Relaxed structures from a DFT study of these cases:
- I in place of one Rh atom in the top plane of the Rh(110) surface
- I in place of one Rh atom 4.0 Å below the Rh(110) surface
- I in place of one Rh atom 5.2 Å below the Rh(110) surface

They can include metastable forms, forms that only their symmetry keeps from distorting, and reference structures, such as a clean host or a free molecule. Many lattices were held, and may come from another functional. Learned potentials proposed many of the starting structures, and made any amorphous part.

A slab (1 I and 47 Rh atoms), relaxed in rev-vdW-DF2 with the first 12 atoms held:
48
Lattice="8.0755 0 0 -2.6918 7.6136 0 0 0 22.9" pbc="T T F"
Rh 5.832 0.634 5.5
Rh 1.346 1.903 5.5
Rh 4.935 3.172 5.5
Rh 0.449 4.441 5.5
Rh 4.038 5.71 5.5
Rh -0.449 6.979 5.5
Rh 0 0 6.846
Rh 3.589 1.269 6.846
Rh -0.897 2.538 6.846
Rh 2.692 3.807 6.846
Rh -1.794 5.076 6.846
Rh 1.794 6.345 6.846
Rh 5.83 0.633 8.14
Rh 1.347 1.904 8.137
Rh 4.935 3.17 8.14
Rh 0.455 4.441 8.134
Rh 4.035 5.71 8.144
Rh -0.449 6.982 8.136
Rh 3.588 1.269 9.527
Rh -0.897 2.538 9.531
Rh 2.694 3.808 9.533
Rh -1.791 5.08 9.522
Rh 1.79 6.341 9.533
Rh -2.691 7.612 9.537
Rh 5.83 0.635 10.815
Rh 1.344 1.903 10.81
Rh 4.931 3.171 10.815
Rh 0.444 4.437 10.813
Rh 4.039 5.71 10.816
Rh -0.434 6.985 10.827
Rh 3.586 1.273 12.17
Rh 7.173 2.546 12.18
Rh 2.693 3.805 12.173
Rh 6.272 5.073 12.177
Rh 1.793 6.343 12.182
Rh 5.385 7.603 12.186
Rh 4.947 3.204 13.537
Rh 0.44 4.426 13.517
Rh 4.052 5.698 13.543
Rh -0.465 6.989 13.525
Rh 5.835 0.625 13.558
Rh 1.346 1.901 13.577
Rh 3.617 1.299 14.762
Rh 7.142 2.518 14.782
Rh 2.727 3.794 14.752
Rh 1.807 6.349 14.804
Rh 5.346 7.611 14.788
I -0.723 5.445 15.752

A slab (1 I and 47 Rh atoms), relaxed in rev-vdW-DF2 with the first 12 atoms held:
48
Lattice="8.0755 0 0 -2.6918 7.6136 0 0 0 22.9" pbc="T T F"
Rh 5.832 0.634 5.5
Rh 1.346 1.903 5.5
Rh 4.935 3.172 5.5
Rh 0.449 4.441 5.5
Rh 4.038 5.71 5.5
Rh -0.449 6.979 5.5
Rh 0 0 6.846
Rh 3.589 1.269 6.846
Rh -0.897 2.538 6.846
Rh 2.692 3.807 6.846
Rh -1.794 5.076 6.846
Rh 1.794 6.345 6.846
Rh 5.828 0.634 8.137
Rh 1.347 1.903 8.139
Rh 4.937 3.171 8.141
Rh 0.45 4.44 8.143
Rh 4.037 5.711 8.136
Rh -0.447 6.98 8.145
Rh 3.588 1.269 9.53
Rh 7.175 2.538 9.533
Rh 2.698 3.811 9.53
Rh -1.794 5.074 9.535
Rh 1.791 6.344 9.526
Rh -2.689 7.611 9.53
Rh 5.832 0.635 10.807
Rh 1.345 1.906 10.812
Rh 4.923 3.172 10.824
Rh 0.448 4.441 10.812
Rh 4.041 5.713 10.816
Rh -0.439 6.984 10.828
Rh 3.586 1.269 12.175
Rh -0.896 2.544 12.175
Rh 2.696 3.817 12.178
Rh -1.783 5.074 12.207
Rh 1.79 6.345 12.172
Rh 5.376 7.606 12.172
Rh 4.957 3.176 13.541
Rh 0.423 4.452 13.538
Rh 4.072 5.697 13.476
Rh 5.826 0.645 13.553
Rh 1.353 1.908 13.568
Rh -0.455 6.955 13.552
Rh -0.89 2.537 14.741
Rh 0.022 0.038 14.774
Rh 3.577 1.274 14.765
Rh 2.697 3.777 14.797
Rh 1.732 6.373 14.782
I 3.926 5.881 16.248

A slab (1 I and 47 Rh atoms), relaxed in rev-vdW-DF2 with the first 12 atoms held:
48
Lattice="8.0755 0 0 -2.6918 7.6136 0 0 0 22.9" pbc="T T F"
Rh 5.832 0.634 5.5
Rh 1.346 1.903 5.5
Rh 4.935 3.172 5.5
Rh 0.449 4.441 5.5
Rh 4.038 5.71 5.5
Rh -0.449 6.979 5.5
Rh 0 0 6.846
Rh 3.589 1.269 6.846
Rh -0.897 2.538 6.846
Rh 2.692 3.807 6.846
Rh -1.794 5.076 6.846
Rh 1.794 6.345 6.846
Rh 5.832 0.635 8.141
Rh 1.345 1.904 8.14
Rh 4.935 3.172 8.131
Rh 0.449 4.441 8.14
Rh 4.039 5.71 8.141
Rh -0.449 6.979 8.14
Rh 0 0.001 9.534
Rh 3.577 1.267 9.542
Rh 7.175 2.538 9.532
Rh 2.695 3.806 9.532
Rh -1.783 5.078 9.542
Rh 1.795 6.344 9.534
Rh 5.831 0.638 10.814
Rh 1.342 1.907 10.815
Rh 4.935 3.172 10.83
Rh 0.453 4.437 10.815
Rh 4.039 5.707 10.814
Rh -0.449 6.979 10.829
Rh 0.008 0 12.174
Rh 3.621 1.301 12.17
Rh 7.15 2.546 12.174
Rh 2.72 3.798 12.174
Rh 6.249 5.044 12.17
Rh 1.786 6.345 12.174
Rh 5.835 0.636 13.54
Rh 1.35 1.907 13.546
Rh 0.444 4.437 13.546
Rh 4.035 5.709 13.54
Rh -0.449 6.979 13.571
Rh 3.581 1.263 14.743
Rh -1.787 5.082 14.743
Rh -0.887 2.531 14.751
Rh 2.682 3.814 14.751
Rh 1.801 6.348 14.752
Rh 5.377 7.611 14.752
I 4.935 3.172 16.075

A slab (1 I and 47 Rh atoms), relaxed in rev-vdW-DF2 with the first 12 atoms held:
48
Lattice="8.0755 0 0 -2.6918 7.6136 0 0 0 22.9" pbc="T T F"
Rh 5.832 0.634 5.5
Rh 1.346 1.903 5.5
Rh 4.935 3.172 5.5
Rh 0.449 4.441 5.5
Rh 4.038 5.71 5.5
Rh -0.449 6.979 5.5
Rh 0 0 6.846
Rh 3.589 1.269 6.846
Rh -0.897 2.538 6.846
Rh 2.692 3.807 6.846
Rh -1.794 5.076 6.846
Rh 1.794 6.345 6.846
Rh 1.359 1.9 8.131
Rh 4.935 3.172 8.103
Rh 0.436 4.445 8.131
Rh -0.449 6.979 8.127
Rh 5.836 0.63 8.151
Rh 4.034 5.715 8.152
Rh 3.562 1.23 9.531
Rh -0.849 2.527 9.531
Rh 2.644 3.818 9.532
Rh -1.767 5.115 9.531
Rh 0.013 0.007 9.554
Rh 1.781 6.338 9.554
Rh 5.844 0.599 10.847
Rh 1.357 1.901 10.849
I 4.935 3.172 10.849
Rh 0.437 4.444 10.849
Rh 4.026 5.746 10.847
Rh -0.449 6.979 10.85
Rh 0.008 0.005 12.223
Rh 1.786 6.339 12.223
Rh 3.557 1.233 12.259
Rh -0.845 2.533 12.262
Rh 2.639 3.812 12.262
Rh -1.763 5.112 12.259
Rh 5.831 0.642 13.607
Rh 1.358 1.896 13.635
Rh 0.436 4.449 13.635
Rh 4.039 5.703 13.607
Rh -0.449 6.979 13.642
Rh 4.935 3.172 13.779
Rh 1.803 6.347 14.819
Rh 5.375 7.611 14.819
Rh 3.574 1.248 14.851
Rh -0.878 2.528 14.852
Rh 2.673 3.817 14.852
Rh -1.78 5.096 14.851

A slab (1 I and 47 Rh atoms), relaxed in rev-vdW-DF2 with the first 12 atoms held:
48
Lattice="8.0755 0 0 -2.6918 7.6136 0 0 0 22.9" pbc="T T F"
Rh 5.832 0.634 5.5
Rh 1.346 1.903 5.5
Rh 4.935 3.172 5.5
Rh 0.449 4.441 5.5
Rh 4.038 5.71 5.5
Rh -0.449 6.979 5.5
Rh 0 0 6.846
Rh 3.589 1.269 6.846
Rh -0.897 2.538 6.846
Rh 2.692 3.807 6.846
Rh -1.794 5.076 6.846
Rh 1.794 6.345 6.846
Rh 1.315 1.862 8.129
Rh 4.987 3.162 8.127
Rh 0.396 4.452 8.127
Rh 4.068 5.752 8.129
Rh 5.84 0.639 8.152
Rh -0.457 6.975 8.152
Rh 0 0 9.57
Rh 3.6 1.236 9.565
Rh -0.886 2.535 9.571
I 2.692 3.806 9.618
Rh 6.269 5.078 9.571
Rh 1.784 6.377 9.565
Rh 5.845 0.641 10.858
Rh 1.322 1.861 10.889
Rh 4.986 3.157 10.893
Rh 0.398 4.457 10.892
Rh 4.062 5.753 10.889
Rh -0.461 6.973 10.858
Rh 3.592 1.268 12.228
Rh 1.792 6.346 12.228
Rh 0 0 12.262
Rh -0.883 2.535 12.255
Rh 2.692 3.807 12.311
Rh 6.267 5.079 12.255
Rh 5.827 0.636 13.622
Rh 1.342 1.899 13.626
Rh 4.941 3.171 13.65
Rh 0.443 4.443 13.65
Rh 4.041 5.714 13.626
Rh -0.443 6.978 13.621
Rh 0 0 14.843
Rh 3.587 1.269 14.825
Rh -0.896 2.535 14.837
Rh -1.796 5.079 14.837
Rh 1.796 6.345 14.824
Rh 2.692 3.807 14.876
